Relaxed point defects in Na2SrMnV2O8 (P21/c)

Each is one defect in a periodic cell, named by the atoms that it adds and removes. Nearby atoms may have rearranged, and its site needn't be the most stable one. Unless it was free, the lattice is the bulk crystal's, which may come from another functional.

One interstitial Li atom (LiMn8Na16O64Sr8V16, net moment 41 μB), relaxed in r2SCAN+U with the lattice free:
113
Lattice="0.0338 5.5067 -9.5752 0.047 22.1564 -19.0733 13.795 11.0532 -9.5785" pbc="T T T"
O 12.644 34.229 -33.798
O 10.452 33.032 -32.16
Na 12.678 32.955 -31.754
V 5.069 30.203 -30.476
O 10.421 30.032 -30.397
Na 8.163 30.316 -30.055
V 12.002 30.512 -30.044
O 12.119 32.147 -29.505
O 12.657 29.407 -28.892
Mn 13.818 33.19 -28.684
Sr 10.431 27.987 -28.323
O 8.05 29.375 -27.802
O 10.379 30.794 -27.38
O 8.096 26.534 -27.349
O 5.318 27.859 -27.316
Na 12.553 30.574 -26.793
O 12.891 27.534 -26.743
O 0.978 24.81 -25.744
O 10.395 27.995 -25.724
V 11.966 27.541 -25.295
Na 8.146 27.824 -25.327
O 5.758 23.84 -25.246
O 8.63 24.86 -25.215
O 5.907 26.674 -24.824
O 12.118 25.955 -24.623
Sr 3.445 25.275 -24.383
O 12.653 23.15 -24.295
Mn 6.955 24.87 -23.888
Sr 10.412 24.516 -23.466
O 1.795 23.86 -23.13
O 7.899 23.054 -23.028
O 10.426 22.048 -22.607
O 5.252 24.881 -22.604
O 8.176 25.897 -22.568
Na 5.672 22.063 -22.544
V 1.899 22.27 -22.465
V 8.816 21.875 -22.164
Na 12.68 21.917 -22.206
O 3.452 21.776 -22.01
O 12.857 24.904 -21.945
O 0.942 22.335 -21.05
O 10.378 18.992 -20.871
Na 1.352 19.117 -20.866
V 5.187 19.189 -20.913
Na 8.155 19.216 -20.513
V 11.961 19.464 -20.523
O 8.594 22.031 -20.457
O 5.801 23.241 -20.453
O 3.618 18.898 -20.339
O 5.868 20.418 -19.912
O 12.139 21.08 -19.922
O 12.638 18.315 -19.437
Sr 3.464 21.782 -19.406
Mn 0.104 16.63 -19.081
Mn 6.95 22.166 -19.116
O 1.253 20.476 -18.983
Sr 10.418 16.906 -18.762
Li 3.812 18.332 -18.478
O 1.863 17.643 -18.361
O 8.063 18.278 -18.213
O 5.062 16.909 -17.98
O 7.917 15.443 -17.802
O 10.442 19.613 -17.817
V 1.763 19.361 -17.729
Na 5.851 19.86 -17.469
Na 12.66 19.56 -17.373
O 3.494 19.803 -17.41
V 8.834 19.554 -17.342
O 12.776 16.444 -17.246
O 1.063 13.729 -16.221
V 5.019 16.872 -16.213
O 10.322 16.936 -16.146
Na 1.224 16.881 -16.045
V 11.9 16.474 -15.765
Na 8.065 16.804 -15.832
O 8.57 13.73 -15.704
O 5.617 12.799 -15.559
O 3.46 16.784 -15.598
O 5.898 15.59 -15.501
O 12.039 14.888 -15.094
Sr 3.456 14.254 -14.764
Mn 13.793 13.811 -14.372
Mn 0.045 13.83 -14.302
Mn 6.937 13.818 -14.337
O 1.2 15.595 -13.977
Sr 10.368 13.405 -13.932
O 7.939 11.991 -13.475
O 1.786 12.778 -13.548
O 8.232 14.81 -13.062
V 1.933 11.155 -12.964
O 5.273 14.093 -13.015
Na 5.771 10.797 -12.931
O 3.511 10.662 -12.618
V 8.799 10.778 -12.604
O 12.789 13.904 -12.44
O 1.076 11.099 -11.47
Na 1.151 8.06 -11.344
O 6.073 12.273 -11.096
O 3.404 7.994 -10.924
O 8.6 10.91 -10.893
O 5.757 9.354 -10.53
Sr 3.303 10.417 -10.043
Mn 6.867 11.106 -9.596
O 1.148 9.263 -9.247
O 1.716 6.551 -8.739
V 1.868 8.157 -8.143
Na 5.729 8.385 -8.136
O 3.459 8.674 -7.862
V 8.731 8.502 -7.823
Na 1.118 5.714 -6.503
V 4.985 5.784 -6.537
O 3.368 5.661 -6.112
O 1.163 4.523 -4.456
